Relaxed point defects in AgLuTe2 (P-421m)

Each is one defect in a periodic cell, named by the atoms that it adds and removes. Nearby atoms may have rearranged, and its site needn't be the most stable one. Unless it was free, the lattice is the bulk crystal's, which may come from another functional.

One interstitial H atom (Ag12HLu12Te24, charge +1), loosely relaxed in r2SCAN+rVV10:
49
Lattice="7.0259 7.0259 0 -7.0259 7.0259 0 0 0 13.6441" pbc="T T T"
Ag 0.003 6.999 0.001
Lu -0.035 3.497 0.785
Lu 0.049 10.541 0.863
Te -2.081 5.591 1.335
Te 4.95 5.59 1.293
Te 2.098 8.418 1.343
Te -4.933 8.49 1.337
Te -1.359 2.119 3.193
Te 1.511 4.863 3.158
Te -1.457 9.196 3.178
Te 1.441 11.997 3.177
Lu -3.477 7.047 3.64
Lu 3.657 7.058 3.609
H 0.396 5.994 3.9
Ag -7.018 7.028 4.53
Ag 3.48 10.483 4.453
Ag -3.437 10.506 4.691
Ag -0.385 7.443 5.025
Lu 0.056 10.605 5.424
Lu -0.018 3.418 5.523
Te 2.12 8.403 5.814
Te -2.148 5.509 5.875
Te 4.956 5.626 5.889
Te -4.917 8.417 5.881
Te 1.423 4.936 7.734
Te -1.39 9.11 7.731
Te -1.416 2.055 7.791
Te 1.449 11.961 7.761
Lu -3.481 7.014 8.221
Lu 3.503 7.019 8.217
Ag -3.507 3.508 9.109
Ag -0.006 7.01 9.096
Ag -3.507 10.524 9.066
Ag 0.011 14.012 9.129
Lu 0.015 3.523 9.972
Lu 0.009 10.546 9.974
Te -2.084 5.594 10.436
Te 4.922 5.575 10.416
Te 2.084 8.446 10.416
Te -4.918 8.451 10.412
Te -1.422 2.061 12.259
Te 1.434 4.934 12.287
Te -1.381 9.11 12.305
Te 1.456 11.972 12.304
Lu 3.512 7.019 12.735
Lu -3.487 7.054 12.753
Ag -6.987 7.041 13.619
Ag -3.496 10.527 13.609
Ag 3.529 10.507 13.626

One interstitial H atom (Ag12HLu12Te24, charge -1), loosely relaxed in r2SCAN+rVV10:
49
Lattice="7.0259 7.0259 0 -7.0259 7.0259 0 0 0 13.6441" pbc="T T T"
Lu -0.045 3.538 0.89
Lu -0.139 10.162 0.915
H -0.676 8.323 1.098
Te 4.974 5.535 1.29
Te -4.941 8.485 1.316
Te 2.328 8.539 1.334
Te -2.173 5.567 1.359
Te 1.388 5.027 3.184
Te 1.345 11.919 3.159
Te -1.334 2.098 3.275
Te -1.575 9.169 3.407
Lu -3.597 6.976 3.648
Lu 3.603 7.009 3.602
Ag -3.547 3.546 4.475
Ag 0.008 13.984 4.538
Ag 3.371 3.628 4.631
Ag -0.078 7.053 4.556
Lu 0.024 3.585 5.446
Lu 0.003 10.561 5.447
Te 2.098 8.445 5.802
Te -2.142 5.591 5.876
Te 4.928 5.628 5.923
Te -4.976 8.457 5.892
Te -1.403 2.143 7.749
Te 1.436 4.98 7.785
Te -1.397 9.121 7.771
Te 1.417 11.978 7.756
Lu -3.52 7.055 8.188
Lu 3.503 7.119 8.18
Ag -0.017 0.02 9.075
Ag -0.043 7.025 9.123
Ag -3.499 10.514 9.093
Ag 3.484 10.514 9.071
Lu 0.008 3.556 9.979
Lu 0.001 10.603 10.018
Te -2.143 5.578 10.406
Te 4.906 5.658 10.378
Te -4.974 8.444 10.407
Te 2.078 8.466 10.434
Te -1.549 9.119 12.076
Te -1.365 2.09 12.268
Te 1.406 4.989 12.335
Te 1.373 11.903 12.385
Lu -3.552 6.992 12.747
Lu 3.564 7.042 12.766
Ag -3.418 3.553 13.58
Ag -7.005 7.042 13.641
Ag 0.006 7.01 13.632
Ag -3.5 10.516 13.587
